Relaxed structures from a DFT study of Cl substituting for Al at the coincidence interface of Al-terminated θ-CuAl2(001) with TiN(001)

They can include metastable forms and reference structures, such as a clean host or a free molecule. Learned potentials proposed many of the starting structures, and made any amorphous part.

A periodic cell (Al47ClCu24N32Ti32), relaxed in r2SCAN with the first 28 atoms held:
136
Lattice="6.0007 6.0007 0 -6.0007 6.0007 0 0 0 23.5933" pbc="T T T"
N 0.002 0.001 19.098
Ti 1.493 1.511 19.114
N -2.999 3.001 19.098
N 0.002 3.002 19.076
N 3.002 3.002 19.098
Ti -4.49 4.511 19.114
Ti -1.49 4.492 19.114
Ti 1.511 4.511 19.114
N -2.999 6.002 19.076
N 0.002 6.002 19.098
N 3.002 6.002 19.076
Ti -1.508 7.493 19.114
Ti 1.493 7.511 19.114
Ti 4.493 7.493 19.114
N 0.002 9.002 19.076
Ti -1.49 10.494 19.114
Cu 0.002 0.001 21.013
Cu -2.999 3.001 21.013
Cu 3.002 3.002 21.013
Cu 0.002 6.002 21.013
Al 0.997 2.007 22.212
Al -0.994 3.996 22.212
Al -3.994 5.007 22.212
Al 2.007 5.007 22.212
Al -2.004 6.997 22.212
Al 3.997 6.997 22.212
Al 0.997 8.007 22.212
Al -0.994 9.998 22.212
Al -0.94 2.032 1.004
Al 0.966 3.94 1.002
Al -2.033 5.031 1.007
Al 3.972 5.031 1.008
Al -3.939 6.945 0.995
Al 2.057 6.947 0.997
Al -0.941 8.028 0.999
Al 0.967 9.946 0.999
Cu -2.98 2.981 2.214
Cu -5.978 5.985 2.199
Cu 0.021 5.976 2.214
Cu -2.982 8.98 2.201
Al 0.996 2.003 3.39
Al -0.934 3.934 3.394
Al -3.939 5.014 3.387
Al 2.064 5.009 3.393
Al -2.017 6.935 3.387
Al 3.99 6.938 3.389
Al 0.988 8.009 3.394
Al -0.93 9.937 3.361
Cu -2.959 2.968 4.611
Cu 0.031 5.957 4.612
Cu -2.964 8.972 4.6
Cu 0.027 11.968 4.599
Al 3.954 5.046 5.739
Al -0.896 8.001 5.744
Al 0.997 9.902 5.742
Al -0.929 2.001 5.801
Al 0.998 3.927 5.803
Al -2.018 5.012 5.81
Al -3.924 6.924 5.776
Al 2.07 6.93 5.802
Cu -2.951 2.958 7.036
Cu 0.042 5.949 7.037
Cu -2.943 8.986 7.017
Cu 0.012 11.943 7.016
Al -0.805 9.805 7.892
Al 0.935 2.062 8.024
Al -3.927 5.01 8.071
Al -2.009 6.928 8.072
Al -0.956 3.954 8.16
Al 2.098 5.022 8.171
Al 3.979 6.908 8.169
Al 1.101 7.899 8.187
Cu 0.103 0.137 9.459
Cu 2.861 2.892 9.46
Cu -2.986 3.014 9.571
Cu -0.017 5.981 9.574
Cl -0.572 9.594 10.406
Al -4.204 4.798 10.731
Al -1.803 7.199 10.731
Al 1.844 7.153 10.695
Al -1.41 1.55 10.79
Al 1.435 1.56 10.836
Al -1.439 4.435 10.829
Al 1.445 4.402 10.79
N -1.515 7.522 12.664
N 1.478 7.52 12.652
N 1.476 10.513 12.666
N 1.489 1.508 12.788
N -1.501 4.499 12.78
N 1.501 4.5 12.758
Ti 0.011 6.059 12.819
N 4.498 7.498 12.758
Ti 2.94 8.986 12.82
Ti 0.004 2.992 12.873
N 4.478 4.52 12.87
Ti 3.056 5.944 12.854
Ti 5.951 5.95 12.89
Ti -3.023 6.021 12.894
Ti -2.951 9.047 12.889
Ti -0.068 9.067 12.876
Ti 1.498 7.499 14.848
N -0.004 0.006 14.912
Ti -1.514 1.523 14.874
Ti 1.485 1.517 14.895
N -0.007 3.007 14.915
N 2.993 3.004 14.911
Ti -4.479 4.507 14.862
Ti -1.496 4.497 14.873
Ti 1.475 4.515 14.876
N -3.004 6.004 14.925
N -0.005 6.007 14.886
N 2.986 6.014 14.899
Ti -1.507 7.477 14.862
N -0.005 9.005 14.885
N 2.994 9.006 14.886
Ti 4.484 4.513 14.96
N 1.496 1.505 17.047
Ti -0.001 3.003 17.009
N -4.5 4.504 17.037
N -1.502 4.502 17.037
N 1.498 4.508 17.042
Ti -6 5.999 17.01
Ti -3.002 6.003 17.002
Ti 0 6.014 17.008
Ti 2.997 6.005 17.008
N -1.503 7.502 17.035
N 1.495 7.508 17.027
N 4.494 7.504 17.042
Ti -2.997 9.001 17.011
Ti -0.005 9.008 16.993
Ti 2.987 9.002 17.007
N 4.498 4.504 17.069
Cu -2.992 2.996 23.414
Cu -5.996 5.997 23.405
Cu 0.007 5.994 23.414
Cu -2.995 8.999 23.406

A periodic cell (Al47ClCu24N32Ti32), relaxed in r2SCAN with the first 28 atoms held:
136
Lattice="6.0007 6.0007 0 -6.0007 6.0007 0 0 0 23.5933" pbc="T T T"
N 0.002 0.001 19.098
Ti 1.493 1.511 19.114
N -2.999 3.001 19.098
N 0.002 3.002 19.076
N 3.002 3.002 19.098
Ti -4.49 4.511 19.114
Ti -1.49 4.492 19.114
Ti 1.511 4.511 19.114
N -2.999 6.002 19.076
N 0.002 6.002 19.098
N 3.002 6.002 19.076
Ti -1.508 7.493 19.114
Ti 1.493 7.511 19.114
Ti 4.493 7.493 19.114
N 0.002 9.002 19.076
Ti -1.49 10.494 19.114
Cu 0.002 0.001 21.013
Cu -2.999 3.001 21.013
Cu 3.002 3.002 21.013
Cu 0.002 6.002 21.013
Al 0.997 2.007 22.212
Al -0.994 3.996 22.212
Al -3.994 5.007 22.212
Al 2.007 5.007 22.212
Al -2.004 6.997 22.212
Al 3.997 6.997 22.212
Al 0.997 8.007 22.212
Al -0.994 9.998 22.212
Al -0.963 2.057 1.005
Al 0.945 3.968 1.008
Al -2.054 5.055 1
Al 3.947 5.055 1
Al -3.965 6.971 1.016
Al 2.033 6.972 1.01
Al -0.964 8.056 1.007
Al 0.941 9.969 1.005
Cu -0.017 0.017 2.211
Cu -3.017 3.026 2.211
Cu 2.988 3.019 2.216
Cu -0.021 6.017 2.218
Al 0.946 2.056 3.396
Al -0.971 3.977 3.402
Al -3.992 5.064 3.395
Al 2.023 5.062 3.391
Al -2.057 6.995 3.404
Al 3.942 6.984 3.388
Al 0.942 8.061 3.401
Al -0.995 10.005 3.402
Cu -3.022 3.035 4.597
Cu 2.98 3.03 4.623
Cu -0.025 6.027 4.613
Cu 5.971 6.025 4.614
Al -0.972 2.078 5.771
Al 0.938 3.986 5.784
Al -2.079 5.09 5.789
Al 3.927 5.077 5.818
Al -3.997 6.997 5.795
Al 2.038 6.975 5.77
Al -0.967 8.077 5.807
Al 0.927 9.981 5.792
Cu 3.003 3.046 7.046
Cu -3.008 3.057 7.001
Cu -0.033 6.026 7.025
Cu 5.957 6.018 7.038
Al 0.936 2.099 8.098
Al -0.975 4.023 8.129
Al -3.963 5.076 8.119
Al 1.977 5.062 8.135
Al 3.884 7.004 8.072
Al 1.037 7.987 8.127
Al -2.06 6.969 8.15
Al -0.862 9.879 8.155
Cu -3.031 3.06 9.526
Cu -5.924 6.041 9.474
Cu -3.026 8.939 9.485
Cu -0.008 6.049 9.564
Al -0.819 2.248 10.191
Cl 3.497 5.693 10.526
Al 1.167 4.189 10.658
Al -1.739 4.77 10.747
Al -4.318 7.339 10.773
Al -1.452 7.63 10.792
Al 1.279 7.754 10.775
Al 1.411 10.486 10.792
N 1.495 4.478 12.63
N -1.514 4.509 12.719
N -4.496 7.491 12.74
N 1.528 7.482 12.686
Ti -0.037 2.92 12.845
Ti 0.048 5.977 12.807
N -1.502 7.512 12.757
N 4.502 7.485 12.783
Ti 3.051 8.935 12.83
N 1.495 10.503 12.764
Ti 3.018 3.066 12.858
Ti -3.031 6.007 12.867
Ti 3.105 5.975 12.87
Ti 5.924 6 12.879
Ti -0.059 9.085 12.856
N -1.487 10.488 12.871
Ti -1.505 4.523 14.848
Ti 1.476 4.498 14.849
Ti 1.487 7.496 14.85
Ti -1.502 1.52 14.916
N 0.002 3 14.897
Ti -4.485 4.486 14.874
N -5.994 5.999 14.905
N -2.996 5.998 14.91
N 0.004 5.996 14.876
N 2.997 5.995 14.902
Ti -4.475 7.492 14.876
Ti -1.487 7.487 14.857
N -3.001 8.998 14.897
N 0.011 8.989 14.9
N 3.002 8.998 14.884
Ti -1.496 10.477 14.957
Ti 0.001 0.006 17.011
N 1.5 1.502 17.04
Ti 0.006 2.999 17
Ti 2.993 3.003 17.006
N -4.495 4.5 17.039
N -1.496 4.497 17.031
N 1.503 4.501 17.03
Ti -3 5.999 17.004
Ti 0.011 5.993 17.001
Ti 3.007 5.994 16.996
N -1.498 7.497 17.036
N 1.501 7.501 17.029
Ti 0.005 8.999 17.009
Ti 3.006 8.992 17.004
N 4.5 7.498 17.055
N -1.495 10.498 17.067
Cu -0.002 0.008 23.412
Cu -3.007 3.008 23.415
Cu 2.995 3.004 23.414
Cu -0.004 6.01 23.416

A periodic cell (Al47ClCu24N32Ti32), relaxed in r2SCAN with the first 28 atoms held:
136
Lattice="6.0007 6.0007 0 -6.0007 6.0007 0 0 0 23.5933" pbc="T T T"
N 0.002 0.001 19.098
Ti 1.493 1.511 19.114
N -2.999 3.001 19.098
N 0.002 3.002 19.076
N 3.002 3.002 19.098
Ti -4.49 4.511 19.114
Ti -1.49 4.492 19.114
Ti 1.511 4.511 19.114
N -2.999 6.002 19.076
N 0.002 6.002 19.098
N 3.002 6.002 19.076
Ti -1.508 7.493 19.114
Ti 1.493 7.511 19.114
Ti 4.493 7.493 19.114
N 0.002 9.002 19.076
Ti -1.49 10.494 19.114
Cu 0.002 0.001 21.013
Cu -2.999 3.001 21.013
Cu 3.002 3.002 21.013
Cu 0.002 6.002 21.013
Al 0.997 2.007 22.212
Al -0.994 3.996 22.212
Al -3.994 5.007 22.212
Al 2.007 5.007 22.212
Al -2.004 6.997 22.212
Al 3.997 6.997 22.212
Al 0.997 8.007 22.212
Al -0.994 9.998 22.212
Al -0.966 2.053 1.013
Al 0.946 3.968 1.013
Al -2.053 5.052 1.006
Al 3.949 5.054 1.006
Al -3.965 6.969 1.023
Al 2.034 6.971 1.016
Al -0.966 8.054 1.014
Al 0.944 9.97 1.013
Cu -0.016 0.015 2.224
Cu -3.017 3.024 2.224
Cu 2.987 3.018 2.223
Cu -0.021 6.016 2.225
Al 0.948 2.051 3.409
Al -0.973 3.974 3.414
Al -3.991 5.061 3.414
Al 2.022 5.058 3.403
Al -2.061 6.991 3.414
Al 3.941 6.979 3.402
Al 0.943 8.057 3.413
Al -0.998 10.003 3.413
Cu -3.022 3.029 4.618
Cu 2.981 3.028 4.634
Cu -0.027 6.022 4.621
Cu 5.971 6.02 4.634
Al -0.973 2.073 5.789
Al 0.929 3.972 5.794
Al -2.081 5.08 5.816
Al 3.925 5.072 5.841
Al -4.005 7.004 5.825
Al 2.039 6.966 5.786
Al -0.97 8.069 5.814
Al 0.929 9.973 5.81
Cu -3.01 3.047 7.029
Cu -0.045 6.008 7.032
Cu 2.993 3.044 7.063
Cu 5.954 6.007 7.062
Al -3.965 5.065 8.147
Al 1.962 5.06 8.136
Al -2.069 6.961 8.148
Al 3.931 7.036 8.123
Al 1.036 7.964 8.135
Al 0.9 2.096 8.155
Al -0.982 3.981 8.189
Al -0.856 9.855 8.153
Cu -5.927 6.04 9.498
Cu -3.044 8.923 9.498
Cu -0.027 6.026 9.568
Cu 2.97 9.027 9.564
Cl 3.46 5.56 10.487
Al -1.073 1.973 10.581
Al 1.035 4.076 10.593
Al -1.733 4.73 10.766
Al -4.347 7.344 10.787
Al -1.48 7.593 10.798
Al 1.243 7.755 10.777
Al 1.407 10.479 10.8
N -1.48 1.502 12.637
N 1.496 4.479 12.633
N -1.514 4.512 12.736
N 1.521 7.479 12.683
Ti 3.07 5.936 12.844
Ti 0.052 5.973 12.812
N -4.492 7.491 12.754
N -1.504 7.508 12.764
Ti 3.029 8.944 12.813
N 1.493 10.503 12.766
Ti 0.021 2.973 12.882
Ti 3.015 3.067 12.862
Ti -3.02 6.018 12.872
Ti 5.931 5.985 12.863
Ti -0.073 9.073 12.855
N -1.486 10.486 12.866
Ti 1.494 7.502 14.845
Ti -1.501 1.52 14.857
N 0.002 2.999 14.913
Ti -4.486 4.486 14.868
Ti -1.515 4.517 14.855
Ti 1.479 4.502 14.857
N -5.996 6 14.9
N -2.998 5.996 14.913
N 0.004 5.997 14.879
N 3.001 5.998 14.885
Ti -4.481 7.483 14.883
Ti -1.486 7.486 14.866
N -3 8.998 14.899
N 0.011 8.989 14.899
N 3.003 8.997 14.879
Ti -1.489 10.486 14.954
Ti -0.003 0.006 17.007
N 1.5 1.502 17.041
Ti 0.004 2.998 16.997
Ti 2.995 3.005 17.007
N -4.496 4.499 17.038
N -1.496 4.497 17.032
N 1.504 4.502 17.034
Ti -2.999 6 17.006
Ti 0.013 5.995 17.002
Ti 3.009 5.995 16.991
N -1.497 7.497 17.038
N 1.502 7.5 17.026
N 4.5 7.498 17.035
Ti 0.004 8.999 17.009
Ti 3.006 8.989 17.001
N -1.496 10.498 17.064
Cu -0.001 0.007 23.417
Cu -3.007 3.007 23.419
Cu 2.995 3.004 23.417
Cu -0.004 6.01 23.42

A slab (Al47ClCu24N32Ti32), relaxed in r2SCAN with the first 28 atoms held:
136
Lattice="6.0007 6.0007 0 -6.0007 6.0007 0 0 0 34.26" pbc="T T F"
N 0.001 3.001 12.831
N -2.999 6.002 12.831
N 3.002 6.001 12.831
N 0.001 9.002 12.831
N 0.001 0.001 12.852
Ti 1.492 1.51 12.868
N -2.999 3.001 12.852
N 3.002 3.001 12.852
Ti -4.491 4.51 12.868
Ti -1.49 4.492 12.868
Ti 1.51 4.51 12.868
N 0.001 6.001 12.852
Ti -1.508 7.493 12.868
Ti 1.492 7.511 12.868
Ti 4.493 7.492 12.868
Ti -1.49 10.493 12.868
Cu 0.001 0.001 14.768
Cu -2.999 3.001 14.768
Cu 3.002 3.001 14.768
Cu 0.001 6.001 14.768
Al 0.996 2.006 15.966
Al -0.994 3.996 15.966
Al -3.994 5.006 15.966
Al 2.007 5.006 15.966
Al -2.004 6.997 15.966
Al 3.997 6.996 15.966
Al 0.996 8.007 15.966
Al -0.994 9.997 15.966
N -1.499 1.501 6.492
N 1.501 1.501 6.494
N -4.499 4.501 6.492
N -1.499 4.501 6.493
N 1.502 4.501 6.492
N 4.502 4.501 6.494
N -1.499 7.502 6.492
N 1.501 7.502 6.493
Ti 0.001 0.001 6.656
Ti -2.999 3.001 6.655
Ti 0.001 3.001 6.654
Ti 3.002 3.001 6.656
Ti -2.999 6.001 6.654
Ti 0.001 6.001 6.655
Ti 3.002 6.002 6.654
Ti 0.002 9.002 6.654
N 0.001 0.001 8.643
N -2.999 3.001 8.643
N 0.001 3.001 8.63
N 3.002 3.001 8.643
N -2.999 6.001 8.63
N 0.001 6.001 8.643
N 3.002 6.001 8.63
N 0.001 9.002 8.63
Ti -1.499 1.5 8.662
Ti 1.501 1.502 8.662
Ti -4.499 4.502 8.662
Ti -1.499 4.501 8.661
Ti 1.501 4.502 8.662
Ti -1.499 7.501 8.662
Ti 1.501 7.503 8.661
Ti -1.499 10.501 8.662
Ti 0.001 3.001 10.744
Ti -2.999 6.001 10.744
Ti 3.001 6.002 10.744
Ti 0.002 9.002 10.744
N 1.5 1.502 10.803
Ti -2.999 3.001 10.753
Ti 3.002 3.001 10.751
N -4.498 4.503 10.803
N -1.497 4.5 10.802
N 1.503 4.503 10.803
Ti -5.999 6.001 10.751
Ti 0.001 6.002 10.752
N -1.5 7.5 10.803
N 1.5 7.503 10.802
N 4.5 7.5 10.803
N -1.497 10.5 10.803
Cu -0.001 0 17.174
Cu -2.999 3.002 17.17
Cu 0.001 5.999 17.174
Cu -2.999 9.001 17.179
Al -0.954 2.044 18.351
Al 0.953 3.953 18.36
Al -2.049 5.049 18.35
Al 3.954 5.044 18.358
Al -3.959 6.962 18.363
Al 2.039 6.964 18.351
Al -0.951 8.047 18.356
Al 0.952 9.958 18.35
Cu -2.998 3.006 19.558
Cu -0.005 6 19.564
Cu 5.995 6.001 19.57
Cu -2.997 9.003 19.58
Al -0.954 3.962 20.736
Al -3.971 5.043 20.73
Al 2.03 5.036 20.749
Al -2.044 6.963 20.747
Al 3.954 6.962 20.73
Al 0.96 8.035 20.736
Al 0.961 2.039 20.75
Al -0.963 9.964 20.756
Cu -3.003 3.004 21.931
Cu 2.994 3.005 21.974
Cu -0.004 6.004 21.952
Cu 5.987 6.009 21.959
Al -0.966 2.041 23.143
Al -2.051 5.065 23.122
Al 2.062 6.928 23.148
Al -0.981 8.052 23.147
Al 0.926 9.965 23.105
Al 0.972 3.981 23.173
Al 3.961 5.022 23.184
Al -3.985 6.982 23.159
Cu 0.008 6.01 24.349
Cu 2.983 8.999 24.288
Cu 2.989 3.005 24.394
Cu 5.977 5.999 24.363
Al -3.957 5.082 25.444
Al 0.834 8.159 25.387
Al 0.913 2.054 25.51
Al -0.979 3.964 25.456
Al -2.043 6.952 25.508
Al 2.047 5.062 25.616
Al 3.91 6.95 25.551
Al -1.142 10.116 25.724
Cu 2.922 9.038 26.677
Cu -0.017 0.093 26.814
Cu 0.011 6.012 26.82
Cu 2.896 2.951 26.862
Al 0.704 3.78 27.711
Al -0.942 8.119 27.74
Al 0.905 10.015 27.717
Al -2.004 4.942 27.797
Al -3.862 6.801 27.756
Al 1.801 7.259 27.827
Al -1.208 1.989 27.901
Cl 3.179 6.845 29.55

A slab (Al47ClCu24N32Ti32), relaxed in r2SCAN with the first 28 atoms held:
136
Lattice="6.0007 6.0007 0 -6.0007 6.0007 0 0 0 34.26" pbc="T T F"
N 0.001 3.001 12.831
N -2.999 6.002 12.831
N 3.002 6.001 12.831
N 0.001 9.002 12.831
N 0.001 0.001 12.852
Ti 1.492 1.51 12.868
N -2.999 3.001 12.852
N 3.002 3.001 12.852
Ti -4.491 4.51 12.868
Ti -1.49 4.492 12.868
Ti 1.51 4.51 12.868
N 0.001 6.001 12.852
Ti -1.508 7.493 12.868
Ti 1.492 7.511 12.868
Ti 4.493 7.492 12.868
Ti -1.49 10.493 12.868
Cu 0.001 0.001 14.768
Cu -2.999 3.001 14.768
Cu 3.002 3.001 14.768
Cu 0.001 6.001 14.768
Al 0.996 2.006 15.966
Al -0.994 3.996 15.966
Al -3.994 5.006 15.966
Al 2.007 5.006 15.966
Al -2.004 6.997 15.966
Al 3.997 6.996 15.966
Al 0.996 8.007 15.966
Al -0.994 9.997 15.966
N -1.499 1.501 6.492
N 1.501 1.501 6.494
N -4.499 4.501 6.492
N -1.499 4.501 6.493
N 1.502 4.501 6.492
N 4.502 4.501 6.494
N -1.499 7.502 6.492
N 1.501 7.502 6.493
Ti 0.001 0.001 6.656
Ti -2.999 3.001 6.655
Ti 0.001 3.001 6.654
Ti 3.002 3.001 6.656
Ti -2.999 6.001 6.654
Ti 0.001 6.001 6.655
Ti 3.002 6.002 6.654
Ti 0.002 9.002 6.654
N 0.001 0.001 8.643
N -2.999 3.001 8.643
N 0.001 3.001 8.63
N 3.002 3.001 8.643
N -2.999 6.001 8.63
N 0.001 6.001 8.643
N 3.002 6.001 8.63
N 0.001 9.002 8.63
Ti -1.499 1.5 8.662
Ti 1.501 1.502 8.662
Ti -4.499 4.502 8.662
Ti -1.499 4.501 8.661
Ti 1.502 4.502 8.663
Ti -1.499 7.501 8.662
Ti 1.501 7.503 8.661
Ti -1.499 10.501 8.662
Ti 0.001 3.001 10.744
Ti -2.999 6.001 10.745
Ti 3.001 6.002 10.744
Ti 0.001 9.002 10.745
N 1.5 1.502 10.803
Ti -2.999 3.002 10.752
Ti 3.002 3.001 10.751
N -4.498 4.503 10.803
N -1.497 4.5 10.802
N 1.503 4.503 10.803
Ti -5.999 6.001 10.751
Ti 0.001 6.002 10.752
N -1.5 7.5 10.803
N 1.5 7.503 10.803
N 4.5 7.5 10.803
N -1.497 10.501 10.803
Cu 0 -0.001 17.176
Cu -2.999 3.001 17.172
Cu 3.002 3.001 17.175
Cu 0.001 5.999 17.173
Al -0.954 2.044 18.355
Al 0.954 3.953 18.355
Al -2.049 5.047 18.352
Al 3.956 5.043 18.358
Al -3.958 6.961 18.361
Al 2.04 6.964 18.352
Al -0.953 8.045 18.354
Al 0.952 9.955 18.352
Cu -3 3.005 19.563
Cu 3.002 3.002 19.572
Cu -0.004 5.998 19.563
Cu 5.998 5.999 19.571
Al 0.961 2.037 20.747
Al -0.958 3.958 20.74
Al -3.969 5.039 20.739
Al 2.034 5.037 20.74
Al -2.043 6.966 20.738
Al 3.958 6.964 20.737
Al 0.961 8.037 20.741
Al -0.962 9.964 20.754
Cu -0.007 6.001 21.946
Cu 2.997 9.002 21.945
Cu -0.007 0.007 21.96
Cu 2.992 3.003 21.962
Al -2.058 5.053 23.128
Al 2.065 6.932 23.148
Al -0.969 8.061 23.132
Al 0.937 9.965 23.13
Al -0.974 2.033 23.154
Al 0.965 3.971 23.155
Al 3.966 5.029 23.172
Al -3.982 6.978 23.158
Cu 0.004 6.009 24.326
Cu 2.987 8.992 24.327
Cu 2.993 3.009 24.369
Cu 5.986 6.002 24.367
Al 0.871 8.123 25.427
Al 0.926 2.066 25.518
Al -0.98 3.974 25.47
Al -3.957 5.057 25.475
Al -2.064 6.951 25.474
Al 2.058 5.082 25.571
Al 3.914 6.937 25.567
Al -1.103 10.098 25.689
Cu 0.006 0.077 26.818
Cu 2.915 2.987 26.82
Cu -0.008 6.055 26.761
Cu 2.938 9.002 26.762
Al -0.971 2.15 27.733
Al 0.838 3.957 27.73
Al -0.995 8.11 27.732
Al 0.879 9.987 27.731
Al -2.002 4.996 27.784
Al -3.858 6.85 27.753
Al 1.711 7.283 27.956
Cl 2.496 6.496 29.789

A slab (Al47ClCu24N32Ti32), relaxed in r2SCAN with the first 28 atoms held:
136
Lattice="6.0007 6.0007 0 -6.0007 6.0007 0 0 0 34.26" pbc="T T F"
N 0.001 3.001 12.831
N -2.999 6.002 12.831
N 3.002 6.001 12.831
N 0.001 9.002 12.831
N 0.001 0.001 12.852
Ti 1.492 1.51 12.868
N -2.999 3.001 12.852
N 3.002 3.001 12.852
Ti -4.491 4.51 12.868
Ti -1.49 4.492 12.868
Ti 1.51 4.51 12.868
N 0.001 6.001 12.852
Ti -1.508 7.493 12.868
Ti 1.492 7.511 12.868
Ti 4.493 7.492 12.868
Ti -1.49 10.493 12.868
Cu 0.001 0.001 14.768
Cu -2.999 3.001 14.768
Cu 3.002 3.001 14.768
Cu 0.001 6.001 14.768
Al 0.996 2.006 15.966
Al -0.994 3.996 15.966
Al -3.994 5.006 15.966
Al 2.007 5.006 15.966
Al -2.004 6.997 15.966
Al 3.997 6.996 15.966
Al 0.996 8.007 15.966
Al -0.994 9.997 15.966
Cl 0.001 9.002 4.073
Ti 0.001 9.002 6.413
N -1.5 1.5 6.501
N -4.486 4.513 6.541
N -1.499 4.502 6.502
N 1.503 4.502 6.501
N 4.489 4.513 6.541
N -4.499 7.501 6.502
N -1.512 7.49 6.541
N 1.514 7.489 6.541
Ti 0.001 3.001 6.649
Ti 0.002 6.006 6.647
Ti -2.995 9.002 6.648
Ti 2.997 9.001 6.648
Ti 0.001 11.997 6.647
Ti -2.999 6.002 6.657
Ti 3.002 6.001 6.657
N -3 3.001 8.639
N 0.001 3.001 8.627
N 3.002 3.001 8.639
N -6 6 8.639
N -2.999 6.001 8.629
N 0.002 6.003 8.639
N 3.001 6.001 8.628
N 0.001 9.002 8.6
Ti -1.5 1.498 8.659
Ti -1.5 4.504 8.658
Ti 1.501 4.504 8.659
Ti -4.499 7.499 8.659
Ti -1.472 7.526 8.658
Ti 1.475 7.527 8.658
Ti -1.472 10.476 8.659
Ti 1.475 10.477 8.658
Ti 0 0.002 10.748
Ti -2.998 3 10.75
Ti 0.001 3.001 10.742
Ti 3 3.002 10.749
Ti -2.999 6.001 10.747
Ti 0.002 6 10.749
Ti 3.002 6.001 10.747
N 1.5 1.502 10.803
N -4.498 4.502 10.802
N -1.498 4.5 10.802
N 1.504 4.503 10.803
N -1.501 7.501 10.802
N 1.499 7.504 10.803
N 4.5 7.5 10.802
Ti 0.001 9.002 10.764
N -1.497 10.499 10.803
Cu 0.001 0 17.173
Cu -2.999 3 17.176
Cu 3.002 3.001 17.173
Cu 0.002 6 17.176
Al -0.952 2.045 18.357
Al 0.954 3.954 18.357
Al -2.046 5.045 18.355
Al 3.961 5.039 18.358
Al -3.955 6.958 18.356
Al 2.043 6.959 18.36
Al -0.951 8.045 18.357
Al 0.953 9.955 18.356
Cu -2.999 3.002 19.568
Cu -5.999 6 19.566
Cu -0.001 5.999 19.568
Cu -2.999 8.998 19.568
Al 0.967 2.033 20.747
Al -0.955 3.957 20.748
Al -3.963 5.034 20.745
Al 2.036 5.035 20.744
Al -2.037 6.962 20.747
Al 3.964 6.963 20.742
Al -0.954 9.957 20.74
Al 0.964 8.036 20.759
Cu -2.995 3 21.954
Cu -0.003 5.995 21.957
Cu -2.996 8.999 21.955
Cu 0.002 11.997 21.953
Al -0.957 2.035 23.142
Al 0.966 3.959 23.146
Al 3.97 5.03 23.149
Al -2.035 5.034 23.165
Al -3.955 6.955 23.154
Al 2.046 6.954 23.153
Al -0.947 8.044 23.155
Al 0.956 9.945 23.151
Cu 0.003 11.988 24.348
Cu 0.018 5.995 24.36
Cu -2.987 8.996 24.351
Cu 3.005 8.985 24.356
Al 0.941 2.055 25.502
Al -0.955 3.954 25.531
Al -3.948 5.041 25.504
Al 2.077 5.037 25.49
Al -2.04 6.949 25.506
Al 3.966 6.923 25.482
Al 0.936 8.065 25.527
Al -1.014 10.012 25.621
Cu 0.016 0.029 26.791
Cu 2.965 2.982 26.793
Cu 0.021 6.022 26.829
Cu 2.977 8.99 26.821
Al 2.281 6.732 27.663
Al -0.941 2.072 27.773
Al 0.909 3.917 27.765
Al -2.061 5.066 27.785
Al -3.926 6.921 27.785
Al -0.943 8.1 27.762
Al 0.896 9.939 27.757
